Relaxed structures: CdSe0.125Te0.875/Cd0.3125Mg0.6875Se0.5Te0.5 on MgTe(110)

Each layer is strained to the substrate's lattice, and an alloy is one quasirandom cell.

Bulk Cd0.3125Mg0.6875Se0.5Te0.5, strained in its (110) plane (5 Cd, 11 Mg, 8 Se and 8 Te atoms), relaxed in r2SCAN+rVV10:
32
Lattice="9.1245 0 0 0 12.904 0 0 0 8.5552" pbc="T T T"
Mg 4.56 0.103 0.963
Se 2.282 4.971 1.029
Mg 0.14 6.462 0.951
Te 2.357 11.232 1.032
Te 6.757 11.219 1.028
Te 6.852 4.949 1.063
Cd 4.478 6.54 1.052
Cd 9.112 12.816 1.083
Cd 2.276 3.409 3.228
Te 0.035 8.06 3.246
Mg 6.708 9.506 3.226
Te 4.557 1.703 3.258
Te 9.123 1.698 3.286
Se 4.524 8.058 3.291
Mg 2.413 9.623 3.323
Mg 6.838 3.348 3.363
Mg 0.14 12.684 5.333
Se 2.313 5.028 5.388
Se 6.807 4.998 5.36
Mg 4.56 6.443 5.357
Se 2.326 11.228 5.379
Te 6.805 11.27 5.378
Mg 0 6.337 5.464
Mg 4.423 12.848 5.454
Se 4.514 1.647 7.436
Te 0.029 1.659 7.41
Cd 6.737 3.199 7.386
Se 0.039 8.043 7.443
Se 4.534 8.082 7.394
Mg 2.283 9.507 7.362
Cd 2.365 3.304 7.464
Mg 6.854 9.393 7.453

A superlattice of the two layers (42 Cd, 22 Mg, 20 Se and 44 Te atoms), relaxed in r2SCAN:
128
Lattice="9.1245 0 0 0 12.904 0 0 0 35.4959" pbc="T T T"
Cd 4.557 0.013 1.045
Cd 0.003 6.514 1.029
Te 2.267 11.251 1.024
Te 2.277 4.842 1.147
Te 6.844 4.836 1.068
Cd 4.558 6.503 1.055
Te 6.855 11.248 1.107
Cd 0.005 0.055 1.27
Te 4.545 1.647 3.353
Se 0.023 1.654 3.432
Cd 6.936 3.172 3.374
Te 0.013 8.042 3.397
Te 4.548 8.038 3.416
Cd 2.288 9.712 3.373
Cd 6.836 9.684 3.441
Cd 2.196 3.245 3.503
Cd 0 0.118 5.621
Cd 4.564 0.035 5.668
Se 2.267 4.811 5.688
Te 6.856 4.821 5.661
Cd 0.095 6.377 5.682
Cd 4.466 6.351 5.683
Te 2.26 11.332 5.671
Te 6.867 11.335 5.71
Cd 2.274 3.333 7.921
Te 0.023 1.644 7.999
Te 4.539 1.652 7.976
Cd 6.849 3.25 7.994
Te 0.016 8.043 7.965
Te 4.548 8.038 7.971
Cd 2.276 9.722 7.992
Cd 6.85 9.693 8.004
Cd 4.555 0.05 10.307
Te 2.268 4.807 10.338
Te 6.856 4.822 10.325
Cd 4.553 6.45 10.311
Cd 0.008 6.473 10.298
Te 2.262 11.327 10.313
Te 6.864 11.329 10.32
Cd 0.011 0.126 10.398
Se 0.024 1.661 12.599
Te 4.545 1.659 12.624
Cd 6.939 3.164 12.614
Te 0.013 8.048 12.627
Te 4.549 8.038 12.634
Cd 2.286 9.703 12.613
Cd 6.839 9.68 12.618
Cd 2.194 3.242 12.713
Cd 0.002 0.141 14.796
Cd 4.561 0.042 14.928
Se 2.26 4.802 14.91
Te 6.862 4.813 14.9
Cd 4.464 6.325 14.887
Cd 0.096 6.378 14.902
Te 2.254 11.343 14.902
Te 6.871 11.339 14.894
Te 0.032 1.678 17.169
Te 4.52 1.687 17.232
Cd 2.272 3.409 17.21
Te 0.031 7.997 17.212
Te 4.53 8.019 17.164
Cd 6.855 9.645 17.157
Cd 2.267 9.713 17.207
Cd 6.842 3.281 17.268
Se 2.272 4.928 19.441
Cd 9.117 12.882 19.442
Mg 4.557 0.061 19.477
Mg 0.143 6.384 19.481
Cd 4.472 6.482 19.539
Te 6.782 11.267 19.465
Te 6.864 4.93 19.554
Te 2.336 11.287 19.553
Cd 2.281 3.383 21.643
Mg 6.717 9.481 21.626
Te 4.564 1.686 21.741
Te 9.115 1.694 21.697
Te 0.042 8.06 21.699
Se 4.528 8.052 21.745
Mg 6.833 3.331 21.824
Mg 2.413 9.602 21.784
Mg 0.139 12.679 23.742
Se 2.313 5.018 23.803
Se 6.809 4.995 23.803
Mg 4.558 6.431 23.8
Se 2.324 11.22 23.824
Te 6.813 11.245 23.785
Mg 0.003 6.33 23.897
Mg 4.434 12.818 23.913
Te 0.029 1.635 25.832
Cd 6.741 3.184 25.822
Se 4.534 8.077 25.824
Mg 2.282 9.498 25.799
Se 4.518 1.624 25.878
Cd 2.365 3.287 25.877
Se 0.038 8.036 25.872
Mg 6.853 9.385 25.876
Mg 4.558 0.07 27.942
Mg 0.137 6.462 27.93
Te 6.858 4.943 28.045
Se 2.273 4.964 27.991
Cd 4.477 6.528 28.033
Te 2.354 11.216 28.02
Te 6.756 11.196 28.012
Cd 9.109 12.802 28.075
Te 4.56 1.682 30.224
Cd 2.276 3.391 30.184
Te 0.037 8.053 30.218
Mg 6.709 9.486 30.211
Te 9.114 1.681 30.289
Mg 6.83 3.341 30.334
Se 4.522 8.05 30.271
Mg 2.412 9.608 30.304
Se 2.311 5.025 32.335
Se 6.806 5.002 32.316
Mg 4.557 6.44 32.335
Mg 0.134 12.658 32.333
Mg 9.123 6.334 32.432
Se 2.328 11.212 32.352
Te 6.804 11.25 32.358
Mg 4.433 12.812 32.411
Cd 2.372 3.208 34.328
Cd 6.735 3.153 34.288
Mg 2.284 9.493 34.328
Te 0.013 1.614 34.413
Se 4.534 1.6 34.36
Se 0.014 8.094 34.361
Se 4.547 8.089 34.366
Mg 6.842 9.414 34.453
